Relaxed crystal structures

Rb2Tl2Br5 (Ima2), relaxed in r2SCAN+rVV10:
{"group": "Ima2", "cell": {"a": 23.281, "b": 8.429, "c": 7.46}, "sites": [["Rb", "8c", 0.1064, 0.0291, 0], ["Tl", "4a", 0, 0, 0.498], ["Tl", "4b", 0.25, 0.5649, 0.0407], ["Br", "4b", 0.25, 0.5694, 0.4724], ["Br", "8c", 0.017, 0.7493, 0.2487], ["Br", "8c", 0.1242, 0.0675, 0.4956]]}

TlSn2Te3 (Immm), relaxed in r2SCAN+rVV10:
{"group": "Immm", "cell": {"a": 4.457, "b": 6.268, "c": 13.678}, "sites": [["Tl", "2a", 0, 0, 0], ["Sn", "4i", 0, 0, 0.334], ["Te", "2d", 0.5, 0, 0.5], ["Te", "4j", 0.5, 0, 0.1776]]}

TlPb3Se4 (Pm-3m), relaxed in r2SCAN+rVV10:
{"group": "Pm-3m", "cell": {"a": 6.107}, "sites": [["Tl", "1a", 0, 0, 0], ["Pb", "3c", 0, 0.5, 0.5], ["Se", "3d", 0.5, 0, 0], ["Se", "1b", 0.5, 0.5, 0.5]]}

Tl5Cd2Te5 (C2/m), relaxed in r2SCAN+rVV10:
{"group": "C2/m", "cell": {"a": 15.445, "b": 4.622, "c": 12.183, "beta": 110.62}, "sites": [["Tl", "2a", 0, 0, 0], ["Tl", "4i", 0.1593, 0, 0.5543], ["Tl", "4i", 0.2253, 0, 0.8371], ["Cd", "4i", 0.455, 0, 0.7128], ["Te", "2d", 0, 0.5, 0.5], ["Te", "4i", 0.1527, 0, 0.2864], ["Te", "4i", 0.3832, 0, 0.0866]]}

Na2Tl3Cd2Te5 (C2/m), relaxed in r2SCAN+rVV10:
{"group": "C2/m", "cell": {"a": 15.197, "b": 4.483, "c": 12.337, "beta": 114.7}, "sites": [["Tl", "2a", 0, 0, 0], ["Na", "4i", 0.1572, 0, 0.5462], ["Tl", "4i", 0.2096, 0, 0.8215], ["Cd", "4i", 0.449, 0, 0.7005], ["Te", "2d", 0, 0.5, 0.5], ["Te", "4i", 0.1665, 0, 0.2982], ["Te", "4i", 0.3855, 0, 0.0763]]}

TlPb2Se3 (P-3m1), relaxed in r2SCAN+rVV10:
{"group": "P-3m1", "cell": {"a": 4.297, "c": 10.627}, "sites": [["Tl", "1a", 0, 0, 0], ["Pb", "2d", "1/3", "2/3", 0.6699], ["Se", "2d", "1/3", "2/3", 0.1711], ["Se", "1b", 0, 0, 0.5]]}
